Relaxed point defects in Sr3GeS4 (Pmn21)

Each is one defect in a periodic cell, named by the atoms that it adds and removes. Nearby atoms may have rearranged, and its site needn't be the most stable one. Unless it was free, the lattice is the bulk crystal's, which may come from another functional.

One interstitial Ge atom (Ge9S32Sr24, charge +3, atomic moments summing to 0.6 μB), loosely relaxed in r2SCAN+rVV10:
65
Lattice="0 0 -11.9312 11.8457 0 -5.9656 0 -11.9251 -5.9656" pbc="T T T"
Sr 8.905 -10.557 -20.894
Ge 11.282 -6.997 -20.376
S 11.757 -7.44 -18.24
Ge 5.86 -10.608 -18.088
S 3.066 -10.484 -17.942
S 8.971 -10.434 -17.933
S 5.957 -7.019 -17.892
S 8.791 -4.51 -17.938
Sr 11.796 -4.439 -17.858
Sr 8.807 -7.514 -17.827
Ge 0.808 -8.38 -15.827
S 0.167 -10.618 -14.995
Sr 3.174 -10.586 -14.972
S 2.859 -7.585 -15.029
Sr 8.939 -10.51 -14.93
Sr 5.988 -7.466 -14.911
S 9.041 -7.455 -14.901
S 11.783 -4.868 -14.907
Sr 2.949 -4.486 -14.949
Sr 8.827 -4.442 -14.927
Sr 5.92 -1.482 -14.914
S 8.868 -1.531 -14.926
Ge 11.613 -7.221 -14.768
S 6 -10.424 -14.491
S 5.89 -4.518 -14.515
Ge 5.838 -10.614 -12.094
Ge 6.032 -4.661 -12.123
S 3.057 -10.473 -12.023
Sr 8.881 -7.51 -11.975
S 2.876 -4.532 -11.98
Sr 11.804 -4.511 -11.97
Sr 3.016 -1.576 -12.014
Sr 0.06 -10.528 -11.943
S 8.983 -10.433 -11.926
Sr 2.994 -7.468 -11.946
S 5.959 -7.067 -11.949
S 8.79 -4.523 -11.949
Sr 8.883 -1.474 -11.944
S 5.916 -1.064 -11.93
S 0.061 -1.515 -11.482
Ge 0.29 -1.289 -9.178
S 2.995 -7.515 -9.057
S 0.084 -10.862 -9.038
Sr 3.041 -10.467 -9.017
Sr 5.908 -7.443 -8.954
Sr 2.955 -4.581 -8.981
Sr 8.776 -4.351 -8.974
S 2.807 -1.567 -9.016
S 8.881 -1.491 -8.956
S 9.094 -7.426 -8.902
S 11.72 -4.856 -8.915
Sr 5.957 -1.49 -8.948
S 5.977 -10.413 -8.543
S 5.9 -4.481 -8.532
S 0.039 -7.542 -6.335
Sr 3.069 -7.472 -6.168
Sr 0.062 -10.573 -6.143
Ge 6.046 -4.614 -6.138
S 2.888 -4.535 -5.977
Sr 2.983 -1.577 -5.982
Sr 8.862 -1.468 -5.971
S 5.899 -1.072 -5.981
S 0.031 -1.548 -5.566
Ge 0.157 -1.327 -3.199
S 2.889 -1.522 -3.044

One interstitial Ge atom (Ge9S32Sr24, charge +1, atomic moments summing to 0.6 μB), loosely relaxed in r2SCAN+rVV10:
65
Lattice="0 0 -11.9312 11.8457 0 -5.9656 0 -11.9251 -5.9656" pbc="T T T"
Sr 8.9 -10.52 -20.904
Ge 11.265 -7.003 -20.241
Ge 5.788 -10.622 -18.103
S 3.122 -10.501 -17.981
S 8.974 -10.439 -17.933
Sr 8.868 -7.497 -17.895
S 5.96 -7.027 -17.912
S 8.797 -4.491 -17.948
Sr 11.812 -4.468 -17.87
Ge 0.824 -8.33 -15.841
Sr 3.071 -10.539 -14.984
S 2.95 -7.495 -14.975
S 0.068 -10.839 -14.886
Sr 8.935 -10.492 -14.945
Sr 5.98 -7.464 -14.932
S 8.993 -7.463 -14.931
Ge 11.7 -7.265 -14.883
S 11.807 -4.871 -14.912
Sr 2.95 -4.486 -14.947
Sr 8.862 -4.461 -14.943
Sr 5.923 -1.493 -14.931
S 8.868 -1.528 -14.938
S 5.964 -10.44 -14.517
S 5.914 -4.505 -14.533
Ge 5.826 -10.614 -12.12
Ge 6.022 -4.658 -12.141
S 3.077 -10.469 -12.015
S 8.984 -10.437 -11.954
Sr 8.895 -7.492 -11.977
S 5.952 -7.055 -11.974
S 2.918 -4.509 -11.975
S 8.8 -4.499 -11.973
Sr 11.813 -4.505 -11.962
Sr 2.991 -1.565 -11.999
Sr 8.897 -1.474 -11.954
S 5.913 -1.088 -11.954
Sr 0.054 -10.479 -11.906
S 0.014 -7.451 -11.882
Sr 2.988 -7.452 -11.949
S 0.045 -1.513 -11.514
Ge 0.186 -1.366 -9.154
S 0.075 -10.882 -8.977
Sr 3.011 -10.468 -9.023
S 2.999 -7.503 -9.027
Sr 5.931 -7.453 -8.972
S 8.911 -7.479 -9.007
Sr 2.951 -4.544 -8.986
Sr 8.819 -4.426 -8.99
S 2.875 -1.543 -9.014
Sr 5.934 -1.494 -8.965
S 8.872 -1.509 -8.97
S 11.781 -4.802 -8.932
S 5.94 -10.445 -8.564
S 5.906 -4.481 -8.545
S 0.024 -7.462 -6.377
Ge 6.029 -4.627 -6.153
Sr 3.049 -7.474 -6.118
Sr 0.078 -10.522 -6.04
S 2.922 -4.526 -5.988
Sr 2.977 -1.561 -6.004
Sr 8.888 -1.466 -5.982
S 5.909 -1.077 -5.992
S 0.034 -1.526 -5.582
Ge 0.137 -1.354 -3.201
S 2.911 -1.518 -3.05

S in place of one Sr atom (Ge8S33Sr23, charge +2), relaxed in r2SCAN+rVV10:
64
Lattice="0 0 -11.9312 11.8457 0 -5.9656 0 -11.9251 -5.9656" pbc="T T T"
Sr 8.843 -10.439 -21.03
Ge 6.007 -10.971 -18.499
S 8.821 -4.426 -17.967
S 8.156 -10.39 -17.904
Sr 11.804 -10.396 -17.889
Sr 8.796 -7.361 -17.938
S 5.907 -6.943 -17.877
Sr 11.836 -4.513 -17.935
S 3.974 -10.312 -17.824
S 11.75 -7.456 -17.445
S 0.447 -10.047 -16.977
S 0.002 -10.792 -15.051
Ge 11.666 -7.206 -15.066
Sr 5.925 -1.622 -15.138
S 11.756 -10.802 -14.999
S 11.825 -4.775 -14.96
Sr 2.961 -4.43 -14.978
S 8.896 -1.474 -14.961
Sr 2.999 -10.428 -14.913
Sr 8.865 -10.435 -14.859
S 2.855 -7.436 -14.922
Sr 5.914 -7.442 -14.906
S 8.957 -7.44 -14.948
Sr 8.855 -4.451 -14.944
Ge 0.306 -7.35 -14.787
S 5.931 -10.404 -14.537
S 5.885 -4.516 -14.505
Ge 6.096 -10.572 -12.13
Ge 5.733 -4.646 -12.121
S 5.933 -1.248 -12.096
S 2.776 -10.412 -11.985
S 8.564 -10.416 -11.989
S 3.034 -4.475 -11.987
S 8.979 -4.529 -11.982
Sr 8.863 -1.594 -12.007
Sr 2.92 -1.445 -12.033
Sr 2.947 -7.487 -11.884
Sr 8.853 -7.463 -11.915
S 5.881 -7.021 -11.929
S 11.77 -1.393 -11.651
S 0.048 -1.563 -11.574
Ge 0.142 -1.519 -9.292
Ge 11.697 -1.218 -9.214
S 2.855 -1.478 -9.066
Sr 2.851 -10.438 -9.009
Sr 2.979 -4.498 -8.969
Sr 8.877 -4.518 -9.021
S 8.923 -1.482 -9.045
Sr 5.919 -1.447 -8.998
S 2.947 -7.476 -8.932
S 8.848 -7.511 -8.937
Sr 5.911 -7.421 -8.925
S 5.908 -10.539 -8.766
S 5.941 -4.433 -8.545
Ge 6.043 -4.558 -6.161
S 5.95 -1.063 -6.086
Sr 2.993 -7.414 -5.994
S 2.905 -4.459 -6.008
Sr 0.013 -4.327 -6.02
Sr 2.949 -1.435 -6.012
Sr 8.947 -1.422 -6.025
S 0.028 -8.006 -5.243
S 0.036 -5.047 -3.073
S 2.967 -1.462 -3.04

S in place of one Sr atom (Ge8S33Sr23, charge +4), loosely relaxed in r2SCAN+rVV10:
64
Lattice="0 0 -11.9312 11.8457 0 -5.9656 0 -11.9251 -5.9656" pbc="T T T"
S 11.837 -10.131 -22.885
Sr 8.868 -10.451 -20.986
S 11.841 -10.778 -20.857
Ge 11.731 -7.347 -20.744
Ge 6.005 -10.953 -18.5
S 8.112 -10.356 -17.869
S 3.95 -10.302 -17.863
Sr 8.837 -7.357 -17.852
S 5.934 -6.959 -17.866
Sr 11.842 -4.496 -17.931
S 8.821 -4.416 -17.949
Sr 2.957 -10.408 -15.064
Sr 5.913 -1.63 -15.141
Sr 2.948 -4.498 -14.963
S 8.889 -1.457 -14.988
S 2.919 -7.501 -14.891
S 8.937 -7.471 -14.891
Sr 5.915 -7.421 -14.874
Sr 8.861 -4.464 -14.928
Sr 8.906 -10.416 -14.835
S 5.873 -10.534 -14.72
S 5.887 -4.496 -14.485
Ge 5.807 -10.954 -12.536
S 5.925 -1.231 -12.163
Ge 5.782 -4.593 -12.107
S 8.951 -4.459 -11.965
S 3.025 -4.408 -11.975
Sr 11.835 -4.295 -11.981
Sr 8.899 -1.518 -12.002
Sr 2.889 -1.443 -12.036
S 3.642 -10.378 -11.922
Sr 0.2 -10.348 -11.88
S 7.845 -10.282 -11.879
Sr 8.851 -7.377 -11.922
Sr 3.028 -7.336 -11.932
S 5.923 -6.956 -11.884
S 0.017 -1.526 -11.55
S 0.009 -7.471 -11.491
S 11.841 -8.036 -11.218
Ge 0.118 -1.569 -9.262
Sr 5.917 -1.626 -9.185
Ge 0.032 -7.195 -9.091
S 2.85 -1.457 -9.052
S 0.009 -10.751 -9.037
S 2.906 -7.475 -8.951
S 11.826 -5.041 -9.04
S 0.009 -4.773 -8.991
Sr 2.982 -4.493 -8.967
Sr 8.882 -4.456 -8.999
S 8.894 -1.433 -9.015
Sr 2.945 -10.418 -8.853
S 8.993 -7.494 -8.907
Sr 5.941 -7.421 -8.907
S 5.944 -10.524 -8.759
S 5.947 -4.491 -8.522
S 5.89 -1.228 -6.201
Ge 6.066 -4.6 -6.141
S 2.882 -4.476 -5.998
Sr 2.946 -1.562 -6.037
Sr 8.95 -1.437 -6.026
Sr 2.993 -7.386 -5.946
S 0.007 -1.301 -5.71
Ge 0.026 -1.186 -3.261
S 2.904 -1.443 -3.079

S in place of one Sr atom (Ge8S33Sr23, charge -2), loosely relaxed in r2SCAN+rVV10:
64
Lattice="0 0 -11.9312 11.8457 0 -5.9656 0 -11.9251 -5.9656" pbc="T T T"
Ge 11.838 -7.308 -21.166
Sr 9.028 -10.442 -20.978
Ge 5.76 -10.59 -18.147
S 3.31 -10.431 -17.987
S 8.971 -10.408 -17.967
Sr 8.871 -7.477 -17.966
S 5.91 -7.025 -17.961
S 8.823 -4.473 -17.982
Sr 11.84 -4.544 -17.978
Sr 11.842 -10.443 -17.719
S -0.001 -9.95 -16.167
Ge 11.832 -7.344 -15.141
Sr 2.811 -10.43 -15.021
Sr 8.899 -10.44 -14.951
Sr 5.912 -7.468 -14.97
S 8.902 -7.451 -14.981
S 2.948 -7.439 -14.997
S 11.844 -4.957 -14.975
Sr 2.932 -4.465 -15.008
Sr 8.868 -4.481 -14.975
S 8.883 -1.536 -14.989
Sr 5.931 -1.448 -14.973
S 0.001 -11.341 -14.58
S 5.878 -10.434 -14.609
S 5.899 -4.476 -14.576
Ge 6.076 -10.589 -12.173
Ge 5.83 -4.628 -12.184
S 2.873 -10.414 -12.008
S 8.528 -10.428 -12.015
Sr 2.971 -7.483 -12.01
Sr 8.949 -7.474 -11.987
S 5.933 -7.025 -11.995
S 3.02 -4.476 -12.011
S 8.876 -4.45 -12.022
Sr 11.844 -4.399 -11.984
Sr 2.895 -1.423 -12.02
Sr 8.874 -1.441 -12.004
S 5.889 -1.106 -11.996
S -0.001 -7.461 -11.572
S 11.843 -7.29 -11.577
S 0.009 -1.634 -11.451
S 11.843 -1.468 -11.512
Ge 0.067 -1.746 -9.168
Ge 11.843 -1.245 -9.12
Sr 2.944 -10.437 -8.995
S 2.952 -7.454 -9.032
Sr 5.935 -7.468 -9.006
S 8.901 -7.442 -9.014
Sr 2.972 -4.499 -9.009
Sr 8.908 -4.465 -9.039
S 2.938 -1.541 -9.049
S 8.879 -1.489 -9.013
Sr 5.911 -1.449 -9.007
S 0.001 -10.836 -8.871
S 5.961 -10.429 -8.65
S 5.941 -4.473 -8.611
Ge 6 -4.628 -6.219
S 2.97 -4.449 -6.054
Sr 2.888 -7.475 -6.037
Sr 2.96 -1.442 -6.044
Sr 8.946 -1.423 -6.028
S 5.948 -1.106 -6.037
S 2.959 -1.487 -3.068
S 0 -4.714 -3.035

S in place of one Sr atom (Ge8S33Sr23, charge -4), relaxed in r2SCAN+rVV10:
64
Lattice="0 0 -11.9312 11.8457 0 -5.9656 0 -11.9251 -5.9656" pbc="T T T"
Sr 9.047 -10.42 -20.917
S 11.743 -11.362 -20.364
Ge 5.883 -10.654 -18.18
S 3.562 -10.508 -18.009
Sr 8.839 -7.451 -17.973
S 5.799 -7.054 -17.965
S 8.856 -4.469 -17.95
Sr 11.827 -4.524 -17.983
S 9.004 -10.373 -17.895
S 11.824 -7.434 -17.551
S 11.812 -1.653 -17.274
S 0.773 -9.811 -17.092
Ge 0.107 -8.155 -15.771
Sr 2.744 -10.499 -15.032
S 2.965 -7.462 -14.99
Sr 5.877 -7.492 -14.988
S 8.845 -7.446 -14.965
Sr 2.857 -4.498 -14.978
Sr 8.879 -4.497 -14.984
Sr 5.913 -1.485 -14.95
S 8.871 -1.524 -14.967
Sr 8.957 -10.422 -14.9
S 11.829 -4.968 -14.94
Ge 11.613 -1.639 -14.931
S 5.919 -10.447 -14.583
S 5.9 -4.49 -14.589
Ge 6.12 -10.59 -12.151
Ge 5.92 -4.615 -12.192
S 2.928 -10.398 -11.972
S 8.597 -10.422 -11.964
Sr 2.926 -7.464 -12.033
Sr 8.883 -7.421 -11.964
S 5.899 -7.028 -11.999
S 2.982 -4.469 -11.99
S 8.762 -4.378 -12.016
Sr 11.82 -4.175 -11.974
Sr 2.853 -1.433 -11.966
Sr 8.938 -1.38 -11.963
S 5.961 -1.192 -11.995
S 11.687 -6.898 -11.751
Sr 0.029 -10.404 -11.726
Ge 0.006 -7.358 -9.158
Sr 2.939 -10.469 -8.959
S 2.88 -7.472 -9.038
Sr 5.855 -7.488 -8.993
S 8.736 -7.473 -9.006
Sr 2.918 -4.479 -9.017
Sr 8.944 -4.508 -8.999
S 11.828 -4.358 -8.964
S 3.041 -1.542 -8.995
Sr 5.953 -1.459 -8.99
S 8.914 -1.488 -8.982
Ge 11.833 -1.269 -8.97
S 0.022 -10.744 -8.836
S 6 -10.481 -8.703
S 5.886 -4.49 -8.613
Ge 5.738 -4.662 -6.219
S 3.012 -4.46 -6.052
Sr 2.684 -7.634 -6.034
Sr 2.961 -1.408 -6.028
Sr 8.978 -1.442 -6.018
S 5.966 -1.108 -6.004
S 0.029 -1.383 -5.372
S 2.979 -1.508 -3.033

S in place of one Sr atom (Ge8S33Sr23, charge +1, atomic moments summing to 0.6 μB), loosely relaxed in r2SCAN+rVV10:
64
Lattice="0 0 -11.9312 11.8457 0 -5.9656 0 -11.9251 -5.9656" pbc="T T T"
Sr 9.006 -10.437 -21.037
S 11.811 -11.244 -20.444
Ge 6.001 -10.963 -18.486
Sr 8.814 -7.345 -18
S 8.87 -4.416 -17.991
S 8.144 -10.375 -17.887
S 5.914 -6.951 -17.942
S 3.958 -10.308 -17.814
Sr 11.812 -10.423 -17.631
S 11.747 -7.482 -17.611
S 0.074 -9.871 -16.04
Ge 0.316 -7.273 -15.403
Ge 11.663 -7.355 -15.192
Sr 5.936 -1.617 -15.136
Sr 5.909 -7.462 -14.978
S 8.953 -7.464 -15.005
S 2.781 -7.418 -15.012
S 11.83 -4.964 -14.986
Sr 8.875 -4.464 -14.986
Sr 2.958 -4.391 -14.983
S 8.867 -1.503 -14.973
Sr 2.872 -10.439 -14.885
S 11.753 -10.903 -14.775
Sr 8.833 -10.44 -14.84
S 5.898 -4.536 -14.571
S 5.869 -10.404 -14.54
Ge 5.852 -4.67 -12.178
Ge 6.077 -10.571 -12.129
S 5.93 -1.243 -12.088
S 8.517 -10.418 -11.988
Sr 8.976 -7.456 -11.954
S 5.925 -7.045 -12.01
Sr 0.005 -4.513 -11.985
S 3.025 -4.458 -12.006
S 8.906 -4.481 -12.019
Sr 8.883 -1.561 -12.033
Sr 2.892 -1.439 -12.02
S 2.788 -10.393 -11.929
Sr 2.941 -7.467 -11.945
S 11.775 -1.424 -11.507
S 0.045 -1.538 -11.435
Ge 0.169 -1.712 -9.165
S 2.89 -1.497 -9.052
S 8.908 -1.474 -9.052
Ge 11.658 -1.309 -9.104
Sr 2.871 -10.425 -8.961
S 3.002 -7.481 -9.01
S 8.884 -7.495 -8.994
Sr 5.948 -7.435 -9.005
Sr 2.977 -4.511 -9.009
Sr 8.896 -4.506 -9.037
Sr 5.906 -1.443 -8.995
S 5.962 -10.534 -8.752
S 5.937 -4.442 -8.605
Ge 5.937 -4.56 -6.213
Sr 3.007 -7.38 -6.09
Sr 0.019 -4.382 -6.066
S 5.944 -1.071 -6.085
S 3.003 -4.398 -6.036
Sr 2.94 -1.405 -6.002
Sr 8.962 -1.428 -6.016
S 0.113 -7.31 -5.738
S 0.039 -4.924 -3.042
S 2.994 -1.444 -3.026

S in place of one Sr atom (Ge8S33Sr23, charge -1, atomic moments summing to 0.6 μB), loosely relaxed in r2SCAN+rVV10:
64
Lattice="0 0 -11.9312 11.8457 0 -5.9656 0 -11.9251 -5.9656" pbc="T T T"
Ge 11.834 -7.292 -21.203
Sr 9.041 -10.435 -20.969
Ge 5.78 -10.688 -18.219
S 3.448 -10.408 -17.959
S 8.912 -10.408 -17.951
Sr 8.869 -7.459 -17.963
S 5.91 -7.034 -17.956
S 8.825 -4.463 -17.98
Sr 11.84 -4.542 -17.97
Sr 11.831 -10.429 -17.709
S 11.835 -7.464 -17.547
S 0.011 -10.053 -16.202
Ge 11.816 -7.352 -15.143
Sr 2.809 -10.412 -14.988
S 8.901 -7.451 -14.98
S 2.945 -7.438 -14.989
Sr 5.912 -7.441 -14.963
S 11.839 -4.978 -14.975
Sr 2.927 -4.461 -15
Sr 8.876 -4.471 -14.975
Sr 5.934 -1.486 -15.015
S 8.873 -1.515 -14.992
Sr 8.916 -10.429 -14.947
S 0.005 -11.336 -14.572
S 5.887 -10.432 -14.641
S 5.899 -4.472 -14.565
Ge 6.068 -10.643 -12.255
Ge 5.852 -4.631 -12.176
S 2.883 -10.412 -11.985
S 8.435 -10.41 -12.005
Sr 2.963 -7.47 -12
Sr 8.95 -7.445 -11.986
S 5.931 -7.022 -11.99
S 3.014 -4.467 -12.007
S 8.863 -4.44 -12.019
Sr 11.842 -4.396 -11.986
Sr 8.898 -1.454 -12.006
Sr 2.868 -1.44 -12.018
S 5.895 -1.11 -12.028
S 11.843 -7.293 -11.613
S 11.843 -1.441 -11.488
S 0.012 -1.617 -11.419
Ge 0.097 -1.755 -9.137
S 2.928 -1.516 -9.052
Sr 2.919 -10.419 -8.998
S 2.96 -7.457 -9.02
Sr 5.937 -7.44 -9
S 8.909 -7.446 -9.014
S 11.843 -4.754 -9.001
Sr 2.96 -4.495 -9.007
Sr 8.911 -4.459 -9.035
Sr 5.908 -1.477 -9.029
S 8.87 -1.47 -9.013
S 0 -10.855 -8.847
S 5.958 -10.434 -8.637
S 5.937 -4.471 -8.603
Ge 5.985 -4.635 -6.214
S 5.943 -1.097 -6.068
Sr 2.889 -7.437 -6.028
S 2.979 -4.432 -6.05
Sr 2.943 -1.442 -6.041
Sr 8.968 -1.43 -6.028
S 2.962 -1.462 -3.06
Ge 0.013 -1.265 -3.122

S in place of one Sr atom (Ge8S33Sr23, charge -3, atomic moments summing to 0.7 μB), relaxed in r2SCAN+rVV10:
64
Lattice="0 0 -11.9312 11.8457 0 -5.9656 0 -11.9251 -5.9656" pbc="T T T"
Sr 9.154 -10.455 -20.992
Ge 5.769 -10.605 -18.145
S 3.315 -10.458 -17.981
S 8.961 -10.392 -17.961
Sr 8.861 -7.464 -17.975
S 5.852 -7.048 -17.983
S 8.879 -4.48 -17.983
S 11.826 -1.661 -17.3
S 0.018 -9.714 -16.358
Ge 0.015 -7.55 -15.38
Sr 2.713 -10.482 -15.026
S 2.945 -7.463 -15.016
Sr 5.898 -7.494 -14.99
S 8.856 -7.47 -14.992
Sr 2.898 -4.464 -15
Sr 8.887 -4.528 -15.008
Ge 11.651 -1.779 -14.99
S 8.898 -1.561 -14.989
Sr 5.931 -1.459 -14.96
Sr 8.909 -10.431 -14.941
S 5.873 -10.449 -14.594
S 5.916 -4.491 -14.6
S -0.001 -11.521 -14.347
Ge 6.09 -10.602 -12.169
Ge 5.937 -4.635 -12.208
Sr 0.006 -4.545 -12.059
S 2.887 -10.394 -11.992
S 8.542 -10.445 -12.009
Sr 2.974 -7.475 -12.032
Sr 8.978 -7.481 -12.01
S 5.956 -7.037 -12.013
S 3.013 -4.486 -12.02
S 8.836 -4.425 -12.043
Sr 11.843 -4.233 -12.023
Sr 2.874 -1.455 -11.991
Sr 8.909 -1.406 -11.992
S 5.916 -1.121 -11.993
Sr -0.001 -10.439 -11.687
S 11.84 -7.036 -11.709
S 0.012 -7.47 -11.617
Ge 0.076 -7.379 -9.207
Sr 2.938 -10.462 -8.983
S 2.926 -7.468 -9.046
Sr 5.928 -7.488 -9.025
S 8.875 -7.467 -9.036
S 0.015 -5.006 -9.024
Sr 2.96 -4.485 -9.047
Sr 8.946 -4.477 -9.034
S 3.027 -1.558 -9.022
Sr 5.933 -1.457 -8.995
S 8.903 -1.483 -9.01
Ge 11.814 -1.267 -8.983
S -0.001 -10.763 -8.809
S 5.982 -10.447 -8.641
S 5.922 -4.495 -8.634
Ge 5.8 -4.644 -6.244
S 3.041 -4.446 -6.074
Sr 2.946 -1.401 -6.051
Sr 2.841 -7.514 -6.043
Sr 8.964 -1.455 -6.042
S 5.953 -1.12 -6.017
S 0.006 -1.421 -5.375
S 0.004 -4.389 -3.055
S 2.991 -1.493 -3.052

S in place of one Ge atom (Ge7S33Sr24, charge +2), loosely relaxed in r2SCAN+rVV10:
64
Lattice="0 0 -11.9312 11.8457 0 -5.9656 0 -11.9251 -5.9656" pbc="T T T"
S 11.81 -7.083 -21.343
Sr 8.881 -10.45 -20.912
Ge 6.03 -10.617 -18.117
S 8.844 -4.468 -17.952
S 2.957 -10.419 -17.921
S 8.794 -10.438 -17.918
Sr 8.888 -7.452 -17.913
S 5.952 -6.982 -17.901
Sr 11.843 -4.49 -17.898
Sr 2.966 -10.439 -14.956
Sr 3.038 -4.489 -14.98
S 0.005 -10.835 -14.896
Sr 8.899 -10.468 -14.906
S 3.068 -7.466 -14.948
S 8.958 -7.468 -14.926
Sr 5.989 -7.436 -14.918
Sr 8.885 -4.473 -14.949
Sr 5.929 -1.459 -14.913
S 8.911 -1.498 -14.926
S 5.921 -10.414 -14.498
S 5.94 -4.449 -14.509
Ge 5.85 -4.625 -12.158
Ge 5.803 -10.615 -12.15
Sr 11.843 -4.364 -12.096
S 3.056 -10.442 -11.954
Sr 2.958 -7.457 -11.974
S 3.015 -4.47 -11.999
S 8.884 -4.488 -11.963
Sr 2.954 -1.47 -11.958
Sr 0 -10.481 -11.911
S 8.893 -10.416 -11.95
Sr 8.8 -7.461 -11.938
S 5.893 -6.978 -11.929
Sr 8.871 -1.503 -11.942
S 5.924 -1.04 -11.928
S 0.004 -7.485 -11.55
S 11.84 -7.364 -11.459
S 0.004 -1.521 -11.499
Ge 0.006 -7.305 -9.171
Ge 0.021 -1.312 -9.115
S 2.891 -7.462 -8.984
S 8.79 -7.468 -8.953
Sr 5.854 -7.44 -8.952
S 0.003 -4.933 -9.023
Sr 2.959 -4.474 -8.995
Sr 8.81 -4.479 -8.996
S 2.928 -1.493 -8.984
S 8.901 -1.519 -8.967
S 0.005 -10.981 -8.93
Sr 2.947 -10.461 -8.948
Sr 5.916 -1.457 -8.946
S 5.903 -4.452 -8.557
S 5.925 -10.418 -8.535
Ge 5.961 -4.627 -6.203
Sr 3.039 -7.462 -5.987
S 2.958 -4.487 -6.011
Sr 2.968 -1.502 -5.995
Sr 8.887 -1.471 -5.976
S 5.914 -1.038 -5.962
Sr 0.001 -10.522 -5.939
S 0.002 -1.487 -5.565
Ge 0.017 -1.41 -3.185
S 0.002 -5.034 -3.124
S 2.935 -1.517 -3.024

S in place of one Ge atom (Ge7S33Sr24, charge +1, atomic moments summing to 0.7 μB), loosely relaxed in r2SCAN+rVV10:
64
Lattice="0 0 -11.9312 11.8457 0 -5.9656 0 -11.9251 -5.9656" pbc="T T T"
S 11.818 -7.061 -21.345
Sr 8.867 -10.448 -20.911
Ge 5.981 -10.585 -18.079
S 8.881 -4.477 -17.97
S 2.938 -10.422 -17.922
S 8.851 -10.44 -17.928
Sr 8.878 -7.459 -17.921
S 5.948 -6.992 -17.907
Sr 11.844 -4.499 -17.885
Sr 3.051 -4.49 -14.97
Sr 8.875 -4.478 -14.96
S 0.003 -10.849 -14.907
Sr 8.889 -10.46 -14.925
Sr 2.978 -10.44 -14.943
S 3.057 -7.466 -14.946
S 8.947 -7.464 -14.931
Sr 5.974 -7.446 -14.919
Sr 5.929 -1.459 -14.916
S 8.913 -1.502 -14.937
S 5.93 -10.429 -14.496
S 5.944 -4.457 -14.505
Ge 5.855 -10.584 -12.114
Ge 5.868 -4.613 -12.126
Sr 11.844 -4.351 -12.096
S 3 -10.443 -11.955
S 8.915 -10.42 -11.962
Sr 2.967 -7.462 -11.97
S 2.972 -4.478 -12
S 8.908 -4.485 -11.977
Sr 2.968 -1.483 -11.96
Sr 8.864 -1.491 -11.952
Sr 0 -10.475 -11.916
Sr 8.794 -7.458 -11.947
S 5.895 -6.992 -11.938
S 5.924 -1.043 -11.938
S 0.003 -7.484 -11.529
S 0.004 -1.525 -11.512
S 11.843 -7.365 -11.436
Ge 0.002 -7.316 -9.159
Ge 0.012 -1.314 -9.122
Sr 2.957 -10.455 -8.958
S 2.901 -7.459 -8.98
S 8.795 -7.468 -8.969
Sr 5.869 -7.446 -8.952
S 0.001 -4.931 -9.015
Sr 2.967 -4.477 -8.995
Sr 8.791 -4.482 -9.006
S 2.929 -1.496 -8.987
Sr 5.916 -1.458 -8.95
S 8.906 -1.516 -8.975
S 0.004 -10.968 -8.935
S 5.917 -10.429 -8.531
S 5.897 -4.457 -8.542
Ge 5.949 -4.613 -6.163
Sr 3.046 -7.461 -5.985
S 2.944 -4.485 -6.008
Sr 2.979 -1.491 -5.996
Sr 8.876 -1.483 -5.985
S 5.919 -1.043 -5.972
Sr 0 -10.532 -5.942
S 0.003 -1.479 -5.574
Ge 0.013 -1.393 -3.19
S -0.001 -5.034 -3.121
S 2.935 -1.515 -3.024

Sr in place of one S atom (Ge8S31Sr25, charge +2), relaxed in r2SCAN+rVV10:
64
Lattice="0 0 -11.9312 11.8457 0 -5.9656 0 -11.9251 -5.9656" pbc="T T T"
Sr 8.86 -10.468 -20.982
Ge 11.551 -6.557 -20.919
Ge 6.204 -10.483 -18.091
S 8.766 -10.393 -17.993
S 2.501 -10.301 -17.954
Sr 8.99 -7.408 -17.994
S 8.78 -4.45 -17.969
S 6.095 -6.966 -17.949
Sr 11.821 -4.769 -17.933
S 11.841 -7.598 -17.17
S 2.877 -7.539 -15.1
S 0.05 -11.026 -14.973
Sr 3.079 -10.503 -15.023
Sr 8.92 -10.335 -14.951
Sr 5.901 -7.384 -14.97
S 8.924 -7.381 -14.975
Sr 2.912 -4.483 -14.985
S 11.783 -4.938 -14.87
Sr 8.844 -4.404 -14.933
S 8.841 -1.46 -14.913
Sr 5.877 -1.418 -14.871
Ge 11.651 -7.298 -14.826
S 5.956 -10.364 -14.469
S 5.846 -4.421 -14.542
Ge 5.739 -4.593 -12.158
Ge 5.66 -10.517 -12.097
Sr 0.022 -10.42 -12.13
S 3.116 -10.462 -12.037
S 9.486 -10.216 -11.958
Sr 2.91 -7.465 -12.017
Sr 8.721 -7.324 -12.032
S 5.846 -6.988 -11.993
S 2.998 -4.526 -12.002
S 8.854 -4.416 -11.974
Sr 11.793 -4.429 -11.904
Sr 3.029 -1.58 -11.913
Sr 8.844 -1.465 -11.945
S 5.927 -0.938 -11.889
S 0.029 -1.987 -11.293
S 0.024 -10.688 -9.335
S 9 -7.381 -9.071
Sr 2.979 -10.348 -9.007
S 3.057 -7.438 -9.024
Sr 5.973 -7.36 -9.011
Sr 2.925 -4.515 -8.962
Sr 8.793 -4.335 -9.021
Ge 0.146 -1.517 -8.999
S 2.925 -1.521 -8.969
S 11.736 -4.238 -8.907
Sr 5.951 -1.412 -8.906
S 8.946 -1.361 -8.915
S 5.962 -10.352 -8.531
S 5.918 -4.392 -8.545
Sr 0.04 -11.556 -6.72
Ge 6.138 -4.565 -6.163
Sr 3.273 -7.38 -6.116
S 2.866 -4.498 -5.992
Sr 2.996 -1.55 -5.967
Sr 8.842 -1.491 -5.911
S 5.909 -0.975 -5.933
S 0 -1.459 -5.695
Sr 0.165 -8.832 -4.794
Ge 0.021 -1.254 -3.399
S 2.853 -1.426 -2.973
